Relaxed surfaces of BeHgZn6Te8 (P-42m)

Miller indices refer to the conventional cell with roughly a = 6.1 Å, c = 12.1 Å. A slab's termination, or an adsorbate's site, needn't be the most stable one. Unless it was free, the lattice is the bulk crystal's, which may come from another functional.

A (110) slab (3 Be, 3 Hg, 24 Te and 18 Zn atoms), relaxed in r2SCAN+rVV10 with the first 16 atoms held:
48
Lattice="8.6204 0 0 0 12.0784 0 0 0 25.238" pbc="T T F"
Te 4.31 1.499 11.44
Zn 2.155 3.005 11.643
Zn 6.465 3.005 11.643
Te 0 7.555 11.622
Zn 2.155 9.074 11.643
Zn 6.465 9.074 11.643
Te 4.31 7.555 11.664
Te 0 1.499 11.845
Be 0 0 13.798
Hg 4.31 0 13.798
Te 2.176 4.523 13.798
Te 6.444 4.523 13.798
Zn 0 6.039 13.798
Zn 4.31 6.039 13.798
Te 1.953 10.579 13.798
Te 6.668 10.579 13.798
Te 0 1.563 6.887
Te 4.31 7.364 7.145
Te 0 7.52 7.172
Te 4.31 1.235 7.345
Zn 2.165 2.587 7.854
Zn 6.456 2.587 7.854
Zn 2.206 8.652 7.886
Zn 6.414 8.652 7.886
Hg 0 0.203 9.33
Zn 0 6.12 9.386
Zn 4.31 6.081 9.438
Te 2.134 4.558 9.517
Te 6.486 4.558 9.517
Te 2.315 10.635 9.528
Te 6.305 10.635 9.528
Be 4.31 12.075 9.452
Te 0 1.549 15.704
Te 4.31 7.602 15.888
Zn 2.151 3.06 16.027
Zn 6.47 3.06 16.027
Te 0 7.588 15.954
Zn 2.155 9.134 16.021
Zn 6.466 9.134 16.021
Te 4.31 1.517 16.161
Zn 4.31 5.612 17.54
Be 4.31 11.661 17.549
Zn 0 5.607 17.586
Hg 0 11.645 17.623
Te 2.154 4.399 18.286
Te 6.467 4.399 18.286
Te 2.388 10.459 18.28
Te 6.232 10.459 18.28

A (103) slab (8 Be, 8 Hg, 64 Te and 48 Zn atoms), relaxed in r2SCAN+rVV10:
128
Lattice="12.191 0 0 0 21.9154 0 0 0 27.6979" pbc="T T F"
Te 4.315 5.549 7.235
Te 7.594 16.25 7.294
Te 1.245 16.475 7.27
Te 10.519 5.651 7.376
Te 4.764 9.843 8.012
Hg 3.081 14.748 7.99
Te 10.905 9.908 8.108
Te 1.333 20.553 8.101
Zn 0.09 4.17 8.238
Te 7.499 20.618 8.167
Zn 8.595 18.285 8.349
Zn 5.583 7.388 8.352
Zn 2.608 18.348 8.477
Zn 11.831 7.572 8.575
Te 7.6 2.896 8.973
Te 10.652 13.69 9.027
Zn 2.742 0.369 9.241
Zn 8.741 0.633 9.296
Be 5.855 11.418 9.327
Te 1.808 2.84 9.444
Be 11.862 11.689 9.383
Zn 3.397 5.093 9.522
Te 4.932 13.641 9.511
Zn 6.449 15.976 9.505
Zn 9.134 4.904 9.601
Zn 12.103 15.793 9.556
Te 4.626 17.964 10.043
Te 10.684 18.018 9.968
Te 7.517 6.98 10.11
Hg 3.202 9.206 10.248
Te 1.492 6.944 10.264
Hg 9.276 9.149 10.264
Zn 0.029 20.126 10.388
Zn 6.158 20.142 10.354
Te 4.655 0.37 10.922
Te 10.737 0.357 10.919
Te 1.488 11.382 10.898
Te 7.6 11.356 10.926
Zn 6.263 2.563 11.17
Zn 9.25 13.474 11.215
Zn 0.043 2.486 11.44
Zn 3.073 13.412 11.465
Te 4.824 4.717 11.699
Te 10.845 4.704 11.664
Te 1.544 15.526 11.676
Te 7.695 15.526 11.79
Zn 9.223 17.629 12.105
Be 6.192 6.705 12.163
Zn 3.115 17.588 12.168
Be 0.061 6.674 12.251
Te 1.596 19.712 12.512
Te 7.677 19.713 12.525
Te 4.738 8.652 12.603
Te 10.84 8.655 12.614
Zn 3.124 21.799 13.04
Zn 9.202 21.813 13.046
Zn 0.061 10.836 13.075
Zn 6.161 10.806 13.085
Te 7.511 1.893 13.425
Te 10.687 12.947 13.397
Te 1.474 1.878 13.547
Te 4.645 12.934 13.504
Hg 3.1 4.152 13.825
Zn 0.048 15.048 13.812
Hg 9.196 4.076 13.873
Zn 6.143 15.095 13.886
Te 7.569 6.349 14.151
Te 10.741 17.209 14.194
Te 1.415 6.335 14.273
Te 4.591 17.196 14.3
Zn 0.066 19.337 14.613
Zn 6.157 19.307 14.623
Zn 3.106 8.33 14.652
Zn 9.219 8.344 14.658
Te 4.744 21.488 15.084
Te 10.833 21.491 15.095
Te 1.581 10.43 15.173
Te 7.692 10.431 15.186
Be 6.156 1.553 15.447
Be 0.097 1.523 15.535
Zn 9.21 12.555 15.529
Zn 3.128 12.514 15.593
Te 1.599 14.617 15.908
Te 4.749 3.523 16.034
Te 10.919 3.511 15.999
Te 7.64 14.617 16.022
Zn 9.169 16.731 16.233
Zn 6.139 5.742 16.258
Zn 0.167 5.664 16.528
Zn 3.154 16.669 16.483
Te 4.641 7.87 16.779
Te 10.751 7.858 16.776
Te 1.504 18.787 16.772
Te 7.584 18.761 16.8
Zn 0.062 10 17.344
Zn 6.124 10.017 17.31
Te 7.588 1.284 17.434
Hg 9.297 20.937 17.45
Hg 3.18 20.994 17.434
Te 1.422 1.248 17.588
Te 4.589 12.125 17.73
Te 10.722 12.179 17.655
Zn 3.039 3.324 18.097
Zn 6.008 14.35 18.142
Zn 9.493 3.135 18.176
Zn 0.353 14.167 18.193
Te 11.028 16.502 18.187
Te 7.903 5.387 18.254
Be 5.766 18.454 18.315
Zn 2.645 7.595 18.402
Be 11.951 18.725 18.371
Zn 8.837 7.858 18.457
Te 1.504 5.331 18.725
Te 4.556 16.453 18.671
Zn 5.736 0.656 19.123
Zn 8.704 11.795 19.221
Zn 11.679 0.839 19.346
Zn 2.5 11.858 19.349
Zn 6.186 4.058 19.46
Te 1.404 9.525 19.531
Te 7.429 9.59 19.597
Te 4.809 20.235 19.59
Hg 9.177 15.395 19.708
Te 10.859 20.3 19.686
Te 4.424 2.577 20.322
Te 7.341 13.668 20.428
Te 1.499 13.893 20.404
Te 10.41 2.678 20.463

A (102) slab (3 Be, 3 Hg, 24 Te and 18 Zn atoms), relaxed in r2SCAN+rVV10 with the first 16 atoms held:
48
Lattice="6.0955 0 0 0 17.1613 0 0 0 25.1869" pbc="T T F"
Te 4.715 2.135 11.42
Be 0 4.171 11.513
Zn 0 8.451 11.503
Te 4.557 10.592 11.52
Zn 0 12.752 11.513
Te 4.557 14.911 11.507
Zn 0 17.052 11.524
Te 4.715 6.207 11.607
Te 1.381 4.245 13.55
Zn 3.048 6.286 13.648
Te 1.539 8.448 13.644
Hg 3.048 2.006 13.659
Zn 3.048 10.586 13.659
Te 1.539 12.725 13.673
Zn 3.048 14.887 13.669
Te 1.381 16.928 13.767
Te 4.736 6.488 6.875
Te 4.419 2.081 7.024
Te 4.487 14.894 7.029
Te 4.53 10.481 7.102
Zn 5.674 4.234 7.732
Be 5.709 8.497 7.748
Zn 5.67 12.71 7.758
Zn 5.665 17.086 7.771
Hg 3.193 6.32 9.212
Zn 3.101 2.056 9.296
Te 1.42 8.54 9.297
Zn 3.086 10.599 9.298
Zn 3.123 14.902 9.267
Te 1.573 12.765 9.392
Te 1.582 17.046 9.411
Te 1.439 4.114 9.52
Te 4.753 14.958 15.701
Te 4.592 6.269 15.779
Te 4.597 10.589 15.782
Te 4.741 1.899 15.888
Zn 0.072 4.135 15.868
Zn 0.047 8.426 15.858
Zn 0.085 12.727 15.906
Be 0.019 17.01 15.851
Zn 2.626 1.988 17.353
Zn 2.623 6.294 17.415
Zn 2.61 10.52 17.418
Hg 2.638 14.851 17.453
Te 1.182 17.12 17.984
Te 1.44 4.138 18.105
Te 1.359 8.397 18.134
Te 1.309 12.582 18.223
